Relaxed crystal structures

Pr4Al3Si (Pmm2), relaxed in r2SCAN:
{"group": "Pmm2", "cell": {"a": 4.198, "b": 4.571, "c": 11.541}, "sites": [["Pr", "1a", 0, 0, 0], ["Pr", "1b", 0, 0.5, 0.499], ["Pr", "1c", 0.5, 0, 0.2782], ["Pr", "1d", 0.5, 0.5, 0.7885], ["Al", "1a", 0, 0, 0.7116], ["Al", "1b", 0, 0.5, 0.2029], ["Al", "1c", 0.5, 0, 0.5734], ["Si", "1d", 0.5, 0.5, 0.0726]]}
